Relaxed surfaces of SiCu5 (C2/m)

Miller indices refer to the conventional cell with roughly a = 4.4 Å, b = 7.6 Å, c = 8.3 Å, beta = 91.0°. A slab's termination, or an adsorbate's site, needn't be the most stable one. Unless it was free, the lattice is the bulk crystal's, which may come from another functional.

A (001) slab (10 Cu and 2 Si atoms), relaxed in r2SCAN:
12
Lattice="4.3917 0 0 -2.1944 3.8042 0 0 0 20.4005" pbc="T T F"
Cu 1.886 0.736 7.057
Cu -0.305 2.001 7.057
Si 1.9 3.29 7.128
Cu 0.405 0.702 9.18
Cu 2.6 1.984 9.167
Cu 0.42 3.244 9.167
Cu 1.848 0.682 11.234
Cu -0.333 1.941 11.234
Cu 1.862 3.224 11.221
Si 0.367 0.635 13.272
Cu 2.572 1.924 13.344
Cu 0.382 3.189 13.344

A (001) slab with H added as an adsorbate (30 Cu, 1 H and 6 Si atoms), relaxed in r2SCAN with the first 18 atoms held:
37
Lattice="-6.5861 3.8042 0 -0.0029 -7.6083 0 0 0 20.4005" pbc="T T F"
Cu -0.307 -5.607 5.807
Cu -4.703 -3.068 5.807
Cu -0.312 -3.068 5.807
Cu -2.502 -1.803 5.807
Cu -2.506 0.736 5.807
Cu -4.696 2.001 5.807
Si -2.494 -4.318 5.878
Si -4.689 -0.514 5.878
Si -0.297 -0.514 5.878
Cu -1.794 -5.624 7.917
Cu -3.975 -4.365 7.917
Cu -6.184 -3.103 7.93
Cu -1.792 -3.103 7.93
Cu -3.989 -1.82 7.917
Cu -6.169 -0.56 7.917
Cu -1.778 -0.56 7.917
Cu -3.986 0.702 7.93
Cu -6.183 1.984 7.917
Cu -0.34 -0.59 9.948
Cu -0.319 -5.661 10.01
Cu -2.525 -4.372 9.959
Cu -4.744 -3.105 10.01
Cu -0.341 -3.12 10.003
Cu -2.532 -1.854 10.003
Cu -4.721 -0.57 9.983
Cu -2.534 0.692 9.968
Cu -4.721 1.955 9.968
Si -6.232 -3.185 12.016
Si -1.814 -3.141 12.026
Si -3.988 0.698 11.996
Cu -1.821 -5.654 12.073
Cu -3.988 -4.403 12.073
Cu -3.981 -1.831 12.149
Cu -6.183 -0.559 12.149
Cu -1.795 -0.585 12.109
Cu -6.195 1.957 12.109
H -5.497 -1.914 13.014

A (001) slab with H added as an adsorbate (30 Cu, 1 H and 6 Si atoms), relaxed in r2SCAN with the first 18 atoms held:
37
Lattice="-6.5861 3.8042 0 -0.0029 -7.6083 0 0 0 20.4005" pbc="T T F"
Cu -0.307 -5.607 5.807
Cu -4.703 -3.068 5.807
Cu -0.312 -3.068 5.807
Cu -2.502 -1.803 5.807
Cu -2.506 0.736 5.807
Cu -4.696 2.001 5.807
Si -2.494 -4.318 5.878
Si -4.689 -0.514 5.878
Si -0.297 -0.514 5.878
Cu -1.794 -5.624 7.917
Cu -3.975 -4.365 7.917
Cu -6.184 -3.103 7.93
Cu -1.792 -3.103 7.93
Cu -3.989 -1.82 7.917
Cu -6.169 -0.56 7.917
Cu -1.778 -0.56 7.917
Cu -3.986 0.702 7.93
Cu -6.183 1.984 7.917
Cu -2.529 -4.378 9.946
Cu -0.343 -5.656 9.976
Cu -4.727 -3.123 9.976
Cu -0.345 -3.111 9.997
Cu -2.522 -1.854 9.997
Cu -4.728 -0.582 9.967
Cu -0.326 -0.564 9.977
Cu -2.543 0.68 9.989
Cu -4.727 1.941 9.989
Si -1.836 -3.179 12.008
Si -6.168 -3.075 11.99
Si -4.026 0.633 12.019
Cu -1.823 -5.656 12.062
Cu -3.988 -4.405 12.061
Cu -4.003 -1.865 12.121
Cu -6.202 -0.596 12.121
Cu -1.827 -0.607 12.119
Cu -6.199 1.918 12.119
H -0.278 -0.482 12.996

A (001) slab with CO added as an adsorbate (1 C, 30 Cu, 1 O and 6 Si atoms), relaxed in r2SCAN with the first 18 atoms held:
38
Lattice="-6.5861 3.8042 0 -0.0029 -7.6083 0 0 0 20.4005" pbc="T T F"
Cu -0.307 -5.607 5.807
Cu -4.703 -3.068 5.807
Cu -0.312 -3.068 5.807
Cu -2.502 -1.803 5.807
Cu -2.506 0.736 5.807
Cu -4.696 2.001 5.807
Si -2.494 -4.318 5.878
Si -4.689 -0.514 5.878
Si -0.297 -0.514 5.878
Cu -1.794 -5.624 7.917
Cu -3.975 -4.365 7.917
Cu -6.184 -3.103 7.93
Cu -1.792 -3.103 7.93
Cu -3.989 -1.82 7.917
Cu -6.169 -0.56 7.917
Cu -1.778 -0.56 7.917
Cu -3.986 0.702 7.93
Cu -6.183 1.984 7.917
Cu -0.338 -0.585 9.949
Cu -0.338 -5.666 9.973
Cu -2.532 -4.394 9.965
Cu -4.74 -3.1 10.036
Cu -0.343 -3.12 9.962
Cu -2.549 -1.881 10.029
Cu -4.706 -0.59 10.017
Cu -2.537 0.685 9.973
Cu -4.73 1.945 9.96
Si -6.264 -3.195 11.986
Si -1.785 -3.198 11.986
Si -4.011 0.697 11.986
Cu -1.81 -5.686 12.111
Cu -4.002 -4.438 12.074
Cu -6.21 -0.607 12.067
Cu -1.805 -0.606 12.071
Cu -6.207 1.924 12.087
Cu -4.006 -1.894 12.326
C -4.046 -1.901 14.201
O -4.069 -1.896 15.336

A (001) slab with CO added as an adsorbate (1 C, 30 Cu, 1 O and 6 Si atoms), relaxed in r2SCAN with the first 18 atoms held:
38
Lattice="-6.5861 3.8042 0 -0.0029 -7.6083 0 0 0 20.4005" pbc="T T F"
Cu -0.307 -5.607 5.807
Cu -4.703 -3.068 5.807
Cu -0.312 -3.068 5.807
Cu -2.502 -1.803 5.807
Cu -2.506 0.736 5.807
Cu -4.696 2.001 5.807
Si -2.494 -4.318 5.878
Si -4.689 -0.514 5.878
Si -0.297 -0.514 5.878
Cu -1.794 -5.624 7.917
Cu -3.975 -4.365 7.917
Cu -6.184 -3.103 7.93
Cu -1.792 -3.103 7.93
Cu -3.989 -1.82 7.917
Cu -6.169 -0.56 7.917
Cu -1.778 -0.56 7.917
Cu -3.986 0.702 7.93
Cu -6.183 1.984 7.917
Cu -0.354 -0.612 9.927
Cu -0.304 -5.657 10.016
Cu -2.536 -4.39 9.985
Cu -4.748 -3.09 10.016
Cu -0.354 -3.143 9.999
Cu -2.545 -1.877 9.999
Cu -4.708 -0.547 10.019
Cu -2.51 0.695 9.952
Cu -4.731 1.977 9.952
Si -6.293 -3.292 11.947
Si -3.923 0.811 11.936
Si -1.828 -3.164 12.036
Cu -1.783 -5.662 12.118
Cu -4.013 -4.373 12.118
Cu -1.84 -0.616 12.085
Cu -6.2 1.902 12.085
Cu -4.009 -1.868 12.192
Cu -6.201 -0.602 12.192
C -5.129 -1.277 13.738
O -5.135 -1.286 14.888
